Relaxed structures from a DFT study of B on Si's site next to interstitial C in Si (Fd-3m)

They can include metastable forms and reference structures, such as a clean host or a free molecule. Learned potentials proposed many of the starting structures, and made any amorphous part.

A periodic cell (BCSi255, charge +1), relaxed in r2SCAN:
257
Lattice="-10.8885 10.8885 10.8885 10.8885 -10.8885 10.8885 10.8885 10.8885 -10.8885" pbc="T T T"
Si 10.888 10.885 -10.882
Si 9.524 9.525 -9.523
Si 8.165 10.887 -8.162
Si 14.965 6.808 -6.808
Si 6.805 9.528 -6.8
Si 12.241 9.524 -6.806
Si 8.164 8.164 -5.441
Si 13.604 8.166 -5.446
Si 5.455 10.891 -5.431
Si 10.887 10.887 -5.441
Si 4.085 4.089 -4.077
Si 6.802 6.801 -4.085
Si 12.244 6.806 -4.083
Si 4.085 9.531 -4.08
Si 9.528 9.526 -4.078
Si 6.823 12.249 -4.061
Si 4.084 14.977 -4.084
Si 13.602 5.413 -2.753
Si 2.718 5.447 -2.719
Si 8.163 5.443 -2.723
Si 5.444 8.166 -2.723
Si 10.887 8.17 -2.713
Si 2.723 10.893 -2.721
Si 8.196 10.888 -2.689
Si 5.446 13.614 -2.72
Si 4.083 1.362 -1.357
Si 14.965 1.358 -1.358
Si 6.802 4.081 -1.365
Si 12.244 4.083 -1.36
Si 17.699 4.067 -1.367
Si 14.995 6.748 -1.418
Si 4.085 6.807 -1.359
Si 9.524 6.807 -1.359
Si 1.363 9.534 -1.358
Si 6.806 9.528 -1.359
Si 4.082 12.255 -1.361
Si 20.41 1.356 -1.349
Si 1.365 4.089 -1.348
Si 13.604 8.078 -0.088
Si 5.445 0.001 0.003
Si 16.332 0.001 0
Si 2.725 2.722 0.007
Si 8.164 2.726 -0.002
Si 13.604 2.72 0
Si 19.053 2.715 0.009
Si 0.006 5.445 0.009
Si 5.444 5.443 0
Si 16.34 5.42 -0.008
Si 10.887 5.453 0.003
Si 2.721 8.166 0
Si 8.162 8.166 0
Si 0.001 10.895 0
Si 5.441 10.889 -0.001
Si 2.719 13.624 -0.011
Si 2.721 19.054 0.003
Si 4.084 -1.362 1.362
Si 9.524 -1.357 1.359
Si 14.972 -1.36 1.36
Si 1.368 1.354 1.364
Si 6.805 1.366 1.362
Si 12.241 1.36 1.358
Si 17.69 1.358 1.368
Si -1.342 4.064 1.361
Si 4.085 4.086 1.365
Si 9.528 4.088 1.36
Si 14.971 4.076 1.361
Si 1.363 6.808 1.368
Si 6.806 6.807 1.362
Si 12.258 6.814 1.368
Si -1.355 9.527 1.361
Si 4.082 9.526 1.36
Si 9.516 9.531 1.365
Si 1.361 12.258 1.358
Si 6.8 12.25 1.361
Si 4.079 14.974 1.359
Si 1.355 17.693 1.362
Si 5.444 -2.722 2.723
Si 10.888 -2.716 2.719
Si 16.333 -2.72 2.723
Si 2.726 -0.004 2.726
Si 8.165 0.005 2.721
Si 13.614 0.003 2.718
Si 0.011 2.71 2.728
Si 5.455 2.735 2.725
Si 10.887 2.725 2.721
Si 16.332 2.72 2.729
Si -2.691 5.413 2.73
Si 2.723 5.445 2.727
Si 13.613 5.442 2.72
Si 8.195 5.477 2.722
Si 0.001 8.166 2.729
Si 5.441 8.165 2.723
Si 10.952 8.257 2.716
Si -2.721 10.886 2.72
Si 2.718 10.884 2.718
Si 8.157 10.894 2.728
Si -0.004 13.612 2.721
Si 5.437 13.61 2.719
Si 2.717 16.333 2.721
Si -0.014 19.043 2.725
Si 9.521 -4.071 4.078
Si 14.971 -4.079 4.084
Si 6.802 -1.355 4.081
Si 12.256 -1.358 4.076
Si -1.362 1.361 4.088
Si 4.086 1.369 4.083
Si 9.526 1.365 4.083
Si 14.975 1.36 4.091
Si -4.084 4.083 4.089
Si 1.361 4.084 4.088
Si 6.823 4.105 4.083
Si 12.25 4.085 4.082
Si -1.361 6.806 4.089
Si 4.082 6.805 4.089
Si 9.577 6.856 4.078
Si 1.361 9.524 4.092
Si 6.8 9.527 4.084
Si -1.364 12.249 4.082
Si 4.08 12.242 4.076
Si 9.485 12.272 4.106
Si 1.356 14.972 4.083
Si 6.792 14.977 4.078
Si -1.384 17.675 4.083
Si 8.165 -2.714 5.438
Si 13.614 -2.716 5.444
Si 5.444 0.006 5.443
Si 10.9 0.006 5.433
Si 2.723 2.723 5.448
Si 8.168 2.732 5.444
Si 13.611 2.725 5.446
Si 5.446 5.446 5.448
Si 10.896 5.459 5.437
Si -2.731 8.17 5.445
Si 8.171 8.172 5.439
Si -0.004 10.887 5.446
Si 5.437 10.885 5.444
Si -2.737 13.603 5.437
Si 2.716 13.599 5.433
Si -0.01 16.33 5.444
Si 5.435 16.334 5.438
Si 10.869 -5.414 5.463
Si -2.72 2.722 5.454
Si 0 5.442 5.454
Si 2.719 8.155 5.458
Si 8.136 13.629 5.463
Si 9.519 -6.798 6.813
Si 6.811 -4.089 6.79
Si 12.254 -4.071 6.811
Si 4.083 -1.361 6.799
Si 9.546 -1.361 6.786
Si 1.361 1.36 6.807
Si 6.804 1.366 6.805
Si 12.249 1.365 6.806
Si -1.357 4.079 6.817
Si 4.084 4.082 6.811
Si 9.531 4.095 6.801
Si -4.085 6.807 6.809
Si 1.361 6.786 6.828
Si 6.809 6.808 6.803
Si 12.255 6.856 6.756
Si -6.81 9.531 6.816
Si -1.367 9.526 6.804
Si 4.079 9.525 6.808
Si 9.521 9.525 6.811
Si -4.134 12.244 6.756
Si 1.356 12.249 6.806
Si 6.792 12.245 6.811
Si -1.373 14.967 6.801
Si 4.083 14.952 6.786
Si 5.452 -2.731 8.142
Si 8.197 0.008 8.135
Si 13.61 5.477 8.137
Si -2.755 10.888 8.137
Si 10.869 -8.148 8.197
Si 8.162 -5.441 8.17
Si 10.895 -2.714 8.168
Si 2.724 -0.003 8.164
Si 0.007 2.714 8.181
Si 5.44 2.723 8.175
Si 10.888 2.732 8.164
Si -2.722 5.443 8.169
Si 2.722 5.414 8.199
Si 8.167 5.447 8.166
Si -5.445 8.166 8.17
Si -0.004 8.164 8.169
Si 5.444 8.166 8.165
Si 10.893 8.172 8.161
Si -8.173 10.894 8.175
Si 2.717 10.887 8.167
Si 8.163 10.892 8.17
Si -5.45 13.605 8.161
Si -0.01 13.61 8.164
Si 5.435 13.604 8.167
Si 9.543 -4.089 9.521
Si 1.369 -1.355 9.536
Si 6.862 -1.386 9.47
Si 4.076 1.352 9.536
Si 9.527 1.366 9.528
Si -4.079 4.081 9.53
Si 6.803 4.086 9.529
Si 12.25 4.105 9.509
Si -6.807 6.807 9.527
Si -1.359 6.801 9.53
Si 4.081 6.804 9.529
Si 9.529 6.808 9.523
Si -9.529 9.527 9.532
Si -4.085 9.528 9.527
Si 1.355 9.528 9.527
Si 6.803 9.525 9.529
Si -1.384 12.249 9.509
Si -1.312 1.355 9.578
Si 1.366 4.033 9.578
Si 5.532 0.006 10.8
Si 8.19 -2.731 10.88
Si -2.718 2.717 10.894
Si 8.157 2.723 10.892
Si -5.444 5.443 10.888
Si 0.005 5.439 10.894
Si 5.444 5.448 10.889
Si 10.884 5.446 10.886
Si -2.721 8.166 10.888
Si 2.721 8.169 10.888
Si 8.167 8.166 10.888
Si -0.014 10.891 10.877
Si 0.064 -0.006 10.98
Si 2.728 2.658 10.98
Si 4.318 -1.596 12.015
Si 6.862 -4.14 12.225
Si -1.367 4.089 12.247
Si 9.522 4.082 12.249
Si -4.085 6.807 12.247
Si 1.36 6.81 12.249
Si 6.797 1.352 12.256
Si 4.079 4.094 12.253
Si 6.803 6.804 12.251
Si 1.393 1.329 12.473
B 3.217 -0.495 13.115
Si 5.532 -2.811 13.617
Si 5.353 2.658 13.605
Si -2.726 5.447 13.614
Si 8.133 5.414 13.61
Si 2.716 5.453 13.616
Si -0.037 2.759 13.666
C 2.395 0.326 13.937
Si 1.392 -1.138 14.94
Si 3.86 1.329 14.94
Si 4.076 -4.075 14.963
Si 6.797 -1.355 14.963
Si 6.754 4.033 14.966
Si 1.338 4.125 14.995
Si 5.44 -5.436 16.334
Si 2.728 -2.631 16.269
Si 5.353 -0.006 16.269
Si 5.438 5.439 16.328
Si -0.037 0.055 16.37
Si 2.666 2.759 16.37
Si 1.338 1.384 17.736

A periodic cell (BCSi255, net moment 1 μB), relaxed in r2SCAN:
257
Lattice="-10.8885 10.8885 10.8885 10.8885 -10.8885 10.8885 10.8885 10.8885 -10.8885" pbc="T T T"
Si 10.893 8.175 -8.166
Si 8.165 10.889 -8.166
Si 9.539 6.814 -6.801
Si 6.807 9.524 -6.804
Si 9.524 12.25 -6.803
Si 10.898 5.455 -5.433
Si 8.168 8.164 -5.439
Si 10.884 10.89 -5.438
Si 9.538 4.089 -4.077
Si 14.964 4.116 -4.05
Si 6.801 6.796 -4.087
Si 12.251 6.82 -4.064
Si 9.527 9.528 -4.072
Si 6.791 12.252 -4.093
Si 10.898 2.733 -2.711
Si 16.321 2.732 -2.708
Si 8.167 5.444 -2.722
Si 13.616 5.495 -2.671
Si 5.432 8.157 -2.735
Si 10.894 8.177 -2.698
Si 8.142 10.886 -2.733
Si 5.434 13.617 -2.731
Si 9.539 1.365 -1.352
Si 6.801 4.079 -1.37
Si 4.076 6.773 -1.393
Si 9.521 6.81 -1.356
Si 6.782 9.523 -1.372
Si 4.076 12.254 -1.369
Si 9.488 12.255 -1.377
Si 6.791 14.978 -1.367
Si 14.965 1.366 -1.349
Si 12.251 4.102 -1.346
Si 10.893 0 0.009
Si 16.326 0.001 0.009
Si 2.719 2.712 -0.009
Si 8.168 2.727 -0.002
Si 13.608 2.732 0.01
Si 0.009 5.434 -0.01
Si 5.432 5.431 -0.009
Si 10.894 5.468 0.011
Si 2.724 8.146 -0.02
Si 8.129 8.155 -0.011
Si 0.014 10.887 -0.006
Si 5.429 10.888 -0.006
Si 10.812 10.879 -0.017
Si 2.72 13.623 -0.012
Si 8.14 13.615 -0.004
Si 0.012 16.346 -0.007
Si 4.083 -1.354 1.357
Si 9.524 -1.363 1.361
Si 14.971 -1.365 1.369
Si 20.413 -1.361 1.359
Si 1.36 1.355 1.357
Si 6.807 1.362 1.359
Si 12.248 1.366 1.368
Si 17.695 1.364 1.36
Si -1.349 4.074 1.357
Si 4.077 4.071 1.356
Si 9.527 4.094 1.362
Si 14.971 4.096 1.367
Si 1.367 6.795 1.354
Si 6.782 6.794 1.357
Si 12.249 6.842 1.38
Si -1.341 9.525 1.359
Si 4.074 9.518 1.352
Si 9.47 9.517 1.35
Si 1.368 12.255 1.356
Si 6.782 12.252 1.359
Si -1.336 14.984 1.359
Si 4.076 14.981 1.357
Si 1.367 17.706 1.358
Si 5.437 -2.713 2.724
Si 2.721 0 2.722
Si 8.165 0 2.723
Si 13.609 0 2.722
Si 0.004 2.714 2.723
Si 5.437 2.713 2.721
Si 10.884 2.729 2.724
Si 16.335 2.729 2.72
Si -2.7 5.435 2.725
Si 2.721 5.434 2.721
Si 8.142 5.433 2.72
Si 13.608 5.462 2.724
Si 10.812 8.149 2.713
Si 0.014 8.16 2.721
Si 5.429 8.16 2.722
Si -2.693 10.889 2.723
Si 2.722 10.889 2.723
Si 8.133 10.889 2.723
Si 0.014 13.617 2.724
Si 5.429 13.617 2.723
Si -2.7 16.342 2.72
Si 2.721 16.343 2.724
Si 12.119 9.582 4.028
Si 4.077 -4.071 4.089
Si 1.36 -1.355 4.088
Si 6.807 -1.362 4.087
Si 12.248 -1.365 4.077
Si 4.083 1.354 4.087
Si 9.524 1.363 4.084
Si 14.971 1.365 4.076
Si -4.083 4.092 4.082
Si 1.367 4.071 4.087
Si 6.791 4.073 4.086
Si 12.246 4.094 4.08
Si -1.336 6.793 4.086
Si 4.076 6.796 4.088
Si 9.488 6.789 4.089
Si -4.02 9.509 4.102
Si 1.368 9.522 4.089
Si 6.782 9.525 4.086
Si -1.341 12.252 4.086
Si 4.074 12.259 4.093
Si 9.47 12.261 4.095
Si -4.049 14.983 4.086
Si 1.367 14.982 4.091
Si 6.782 14.983 4.088
Si 8.168 -2.727 5.447
Si 13.608 -2.732 5.435
Si 10.893 0 5.437
Si 16.326 -0.001 5.436
Si -2.726 2.725 5.445
Si 8.162 2.723 5.448
Si 13.612 2.73 5.435
Si 10.883 5.454 5.439
Si 8.14 8.162 5.449
Si -2.7 13.613 5.447
Si 5.432 -5.431 5.454
Si 2.719 -2.712 5.454
Si 5.446 -0.002 5.451
Si 2.723 2.712 5.453
Si 0.012 5.431 5.452
Si 5.434 5.435 5.451
Si -2.679 8.151 5.46
Si 2.72 8.154 5.457
Si -5.375 10.863 5.465
Si 0.014 10.89 5.451
Si 5.429 10.889 5.451
Si 10.813 10.898 5.462
Si 2.724 13.631 5.465
Si 8.129 13.622 5.456
Si 6.8 -4.079 6.815
Si 12.251 -4.101 6.792
Si 4.083 -1.356 6.818
Si 9.539 -1.365 6.797
Si 14.965 -1.366 6.794
Si 1.358 1.357 6.816
Si 6.805 1.36 6.815
Si 12.255 1.364 6.794
Si -1.361 4.08 6.81
Si 4.08 4.072 6.819
Si 9.528 4.088 6.803
Si 14.968 4.096 6.795
Si -4.077 6.808 6.803
Si 1.366 6.785 6.826
Si 6.791 6.8 6.812
Si 12.251 6.849 6.762
Si -1.336 9.525 6.818
Si 4.076 9.524 6.815
Si 9.489 9.522 6.821
Si -4.049 12.252 6.817
Si 1.367 12.257 6.816
Si 6.782 12.254 6.817
Si 13.616 -5.495 8.116
Si 13.605 5.475 8.136
Si -5.448 8.173 8.15
Si 8.167 -5.444 8.167
Si 5.445 -2.712 8.183
Si 10.897 -2.733 8.156
Si 2.72 0.002 8.184
Si 8.188 0.002 8.157
Si 13.61 -0.001 8.157
Si -0.006 2.717 8.176
Si 5.44 2.716 8.184
Si 10.9 2.729 8.154
Si -2.724 5.443 8.168
Si 2.717 5.414 8.197
Si 8.164 5.445 8.166
Si 0.012 8.159 8.18
Si 5.434 8.16 8.176
Si 10.883 8.172 8.157
Si -2.7 10.886 8.176
Si 2.721 10.89 8.177
Si 8.142 10.891 8.178
Si -5.443 13.601 8.151
Si 6.801 -6.796 9.532
Si 12.251 -6.819 9.509
Si 9.538 -4.089 9.522
Si 6.839 -1.363 9.516
Si 12.255 -1.368 9.518
Si 9.552 1.364 9.515
Si 6.812 4.08 9.531
Si 12.255 4.103 9.508
Si -6.809 6.816 9.515
Si -1.361 6.801 9.531
Si 4.08 6.792 9.539
Si 9.528 6.808 9.523
Si -4.083 9.529 9.519
Si 1.367 9.524 9.54
Si 6.791 9.525 9.538
Si -6.806 12.244 9.515
Si 4.077 -4.006 9.605
Si 1.36 -1.342 9.565
Si 4.08 1.354 9.554
Si 1.362 4.039 9.572
Si 8.168 -8.164 10.884
Si 5.445 -5.428 10.899
Si 8.188 -2.724 10.886
Si 5.513 0.025 10.869
Si 8.21 2.737 10.874
Si -0.006 5.435 10.894
Si 5.44 5.427 10.896
Si -5.455 5.453 10.882
Si -8.165 8.177 10.881
Si -2.726 8.166 10.886
Si 2.723 8.158 10.899
Si 8.162 8.163 10.888
Si -5.442 10.891 10.882
Si 10.884 10.887 10.883
Si 2.749 -2.593 11.018
Si 2.694 2.647 10.964
Si 6.839 -4.095 12.248
Si 6.868 1.38 12.232
Si -1.4 4.099 12.244
Si -4.098 6.816 12.247
Si 1.231 1.306 12.305
Si 4.08 4.057 12.257
Si 1.358 6.795 12.254
Si 6.805 6.797 12.251
Si 4.239 -1.231 12.38
Si 5.514 -2.742 13.636
B 2.085 0 13.611
C 3.56 0 13.612
Si -0.076 2.739 13.621
Si 5.514 2.743 13.586
Si 2.72 5.427 13.61
Si -2.747 5.456 13.613
Si -0.005 8.16 13.61
Si 5.446 8.16 13.613
Si 4.239 1.232 14.843
Si 4.08 -4.057 14.965
Si 1.36 4.046 14.954
Si -1.362 6.794 14.972
Si 4.083 6.793 14.967
Si 2.75 2.594 16.205
Si 5.44 -5.427 16.326
Si 2.694 -2.647 16.258
Si 0.006 5.42 16.322
Si 5.446 5.428 16.323
Si 4.077 4.006 17.617
Si 4.08 -1.354 17.668
Si 1.361 1.343 17.657
Si -1.368 4.079 17.69
Si 2.72 -0.001 19.038
Si 0.006 2.711 19.031
Si 1.358 -1.357 20.406
Si -1.362 1.361 20.405

A periodic cell (BCSi255, charge -1), relaxed in r2SCAN:
257
Lattice="-10.8885 10.8885 10.8885 10.8885 -10.8885 10.8885 10.8885 10.8885 -10.8885" pbc="T T T"
Si 10.897 8.178 -8.165
Si 8.165 10.888 -8.166
Si 9.545 6.819 -6.801
Si 6.807 9.523 -6.804
Si 9.525 12.25 -6.803
Si 10.901 5.458 -5.43
Si 8.17 8.165 -5.439
Si 10.884 10.891 -5.436
Si 9.541 4.089 -4.077
Si 6.801 6.794 -4.089
Si 12.254 6.823 -4.06
Si 9.527 9.528 -4.07
Si 6.788 12.253 -4.096
Si 14.965 4.12 -4.046
Si 10.901 2.736 -2.708
Si 16.322 2.733 -2.707
Si 8.169 5.445 -2.721
Si 13.622 5.502 -2.664
Si 5.433 8.156 -2.737
Si 10.897 8.182 -2.692
Si 8.139 10.889 -2.737
Si 5.432 13.62 -2.733
Si 6.801 4.077 -1.372
Si 4.076 6.769 -1.397
Si 9.522 6.811 -1.355
Si 6.782 9.523 -1.374
Si 4.076 12.254 -1.371
Si 9.486 12.252 -1.379
Si 6.79 14.978 -1.367
Si 9.545 1.365 -1.347
Si 14.965 1.368 -1.347
Si 12.254 4.106 -1.343
Si 10.897 0.001 0.012
Si 16.324 0.001 0.012
Si 2.722 2.709 -0.013
Si 8.17 2.728 -0.002
Si 13.61 2.736 0.013
Si 0.012 5.43 -0.014
Si 5.433 5.429 -0.01
Si 10.897 5.474 0.016
Si 2.725 8.144 -0.022
Si 8.13 8.156 -0.01
Si 0.014 10.886 -0.006
Si 5.43 10.889 -0.007
Si 10.805 10.885 -0.015
Si 2.719 13.624 -0.014
Si 8.141 13.616 -0.005
Si 0.011 16.345 -0.007
Si 4.083 -1.353 1.356
Si 14.971 -1.367 1.37
Si 1.363 1.352 1.355
Si 6.807 1.362 1.357
Si 12.251 1.367 1.37
Si 17.695 1.365 1.361
Si -1.343 4.07 1.357
Si 4.077 4.069 1.355
Si 9.527 4.096 1.362
Si 14.973 4.102 1.368
Si 1.367 6.794 1.353
Si 6.782 6.792 1.357
Si 12.249 6.853 1.382
Si -1.343 9.527 1.36
Si 4.075 9.517 1.351
Si 9.469 9.517 1.351
Si 1.368 12.255 1.355
Si 6.783 12.253 1.358
Si -1.337 14.983 1.358
Si 4.076 14.982 1.357
Si 1.367 17.707 1.357
Si 5.436 -2.711 2.723
Si 2.723 0 2.722
Si 8.165 0 2.722
Si 13.611 0 2.722
Si 0.008 2.71 2.721
Si 5.436 2.711 2.722
Si 10.884 2.73 2.724
Si 16.336 2.732 2.72
Si -2.692 5.431 2.722
Si 2.721 5.432 2.721
Si 8.139 5.429 2.723
Si 13.609 5.468 2.724
Si 0.014 8.16 2.719
Si 5.43 8.159 2.722
Si 10.805 8.151 2.719
Si -2.698 10.888 2.722
Si 2.723 10.888 2.722
Si 8.133 10.888 2.722
Si 0.014 13.617 2.725
Si 5.43 13.618 2.722
Si -2.692 16.346 2.723
Si 2.721 16.345 2.724
Si 12.112 9.592 4.019
Si 4.077 -4.069 4.09
Si 1.363 -1.352 4.09
Si 6.807 -1.362 4.087
Si 12.251 -1.367 4.075
Si 4.083 1.353 4.089
Si 9.525 1.363 4.084
Si 14.971 1.367 4.075
Si -4.082 4.096 4.081
Si 1.367 4.07 4.088
Si 6.788 4.07 4.087
Si 12.247 4.097 4.078
Si -1.337 6.794 4.087
Si 4.076 6.795 4.088
Si 9.486 6.787 4.086
Si -4.035 9.511 4.1
Si 1.368 9.521 4.089
Si 6.783 9.524 4.087
Si -1.343 12.25 4.084
Si 4.075 12.26 4.093
Si 9.469 12.26 4.094
Si -4.039 14.985 4.081
Si 1.367 14.983 4.092
Si 6.782 14.985 4.088
Si 8.17 -2.727 5.446
Si 13.61 -2.736 5.432
Si 10.897 -0.001 5.432
Si 16.324 -0.001 5.433
Si -2.727 2.727 5.444
Si 8.162 2.722 5.449
Si 13.611 2.733 5.433
Si 10.882 5.457 5.438
Si -2.696 13.615 5.449
Si 5.433 -5.429 5.455
Si 2.722 -2.709 5.458
Si 5.447 -0.002 5.455
Si 2.723 2.711 5.455
Si 0.011 5.432 5.452
Si 5.432 5.433 5.454
Si -2.684 8.158 5.453
Si 2.719 8.153 5.458
Si 8.141 8.161 5.45
Si -5.381 10.88 5.465
Si 0.014 10.891 5.451
Si 5.43 10.888 5.452
Si 10.805 10.892 5.459
Si 2.725 13.633 5.467
Si 8.13 13.621 5.455
Si 6.801 -4.077 6.817
Si 12.254 -4.106 6.788
Si 4.084 -1.354 6.825
Si 9.545 -1.365 6.792
Si 14.965 -1.368 6.792
Si 1.358 1.355 6.82
Si 6.807 1.359 6.818
Si 12.255 1.366 6.792
Si -1.36 4.079 6.812
Si 4.08 4.069 6.822
Si 9.528 4.09 6.802
Si 14.969 4.1 6.791
Si -4.077 6.811 6.8
Si 1.368 6.782 6.829
Si 6.79 6.799 6.812
Si 12.254 6.859 6.752
Si -1.337 9.524 6.817
Si 4.076 9.523 6.816
Si 9.486 9.525 6.824
Si -4.039 12.248 6.819
Si 1.367 12.258 6.817
Si 6.782 12.254 6.819
Si 13.622 -5.502 8.109
Si 13.603 5.48 8.131
Si -5.451 8.178 8.143
Si -5.438 13.598 8.146
Si 8.169 -5.445 8.166
Si 5.451 -2.709 8.187
Si 10.901 -2.736 8.153
Si 2.72 0.002 8.191
Si 8.197 -0.001 8.153
Si 13.61 -0.001 8.155
Si -0.006 2.716 8.179
Si 5.438 2.711 8.19
Si 10.9 2.73 8.154
Si -2.725 5.445 8.166
Si 2.715 5.408 8.203
Si 8.163 5.443 8.168
Si 0.011 8.159 8.179
Si 5.432 8.157 8.178
Si 10.882 8.172 8.154
Si -2.692 10.889 8.18
Si 2.721 10.89 8.179
Si 8.139 10.888 8.182
Si 6.801 -6.794 9.534
Si 12.254 -6.823 9.504
Si 9.541 -4.089 9.522
Si 6.85 -1.359 9.515
Si 12.256 -1.369 9.516
Si 9.552 1.364 9.517
Si 6.812 4.077 9.534
Si 12.256 4.107 9.504
Si -6.808 6.819 9.511
Si -1.36 6.799 9.531
Si 4.08 6.789 9.542
Si 9.528 6.809 9.521
Si -4.082 9.53 9.515
Si 1.367 9.523 9.541
Si 6.788 9.524 9.541
Si -6.804 12.243 9.509
Si 4.08 -3.995 9.616
Si 1.361 -1.341 9.576
Si 4.081 1.349 9.564
Si 1.366 4.03 9.581
Si 8.17 -8.164 10.883
Si 5.451 -5.424 10.901
Si 8.193 -2.726 10.884
Si 5.508 0.009 10.868
Si 8.204 2.731 10.88
Si -0.006 5.432 10.895
Si 5.438 5.421 10.9
Si -5.456 5.456 10.88
Si -8.166 8.178 10.878
Si -2.727 8.167 10.884
Si 2.723 8.156 10.9
Si 8.162 8.161 10.889
Si -5.441 10.891 10.879
Si 10.884 10.886 10.881
Si 2.763 -2.578 11.033
Si 2.694 2.634 10.977
Si 6.854 1.377 12.234
Si -1.403 4.101 12.248
Si -4.1 6.819 12.247
Si -1.363 9.525 12.25
Si 9.525 9.527 12.247
Si 6.85 -4.096 12.252
Si 1.224 1.297 12.314
Si 4.081 4.047 12.262
Si 1.358 6.791 12.256
Si 6.807 6.793 12.252
Si 4.236 -1.206 12.405
Si 5.508 -2.743 13.62
B 2.107 0 13.611
C 3.586 0 13.611
Si -0.084 2.737 13.614
Si 5.508 2.743 13.602
Si 2.72 5.42 13.609
Si -2.75 5.459 13.611
Si -0.004 8.159 13.609
Si 5.447 8.156 13.613
Si 4.236 1.206 14.817
Si 4.081 -4.047 14.96
Si 1.361 4.035 14.952
Si -1.361 6.793 14.971
Si 4.084 6.786 14.965
Si 2.694 -2.634 16.245
Si 2.763 2.578 16.189
Si 5.438 -5.421 16.322
Si 0.008 5.415 16.317
Si 5.451 5.424 16.32
Si 1.361 1.341 17.646
Si 4.08 3.995 17.606
Si 4.081 -1.349 17.658
Si -1.367 4.077 17.688
Si 2.72 -0.002 19.031
Si 0.008 2.706 19.026
Si 1.358 -1.355 20.402
Si -1.361 1.361 20.404
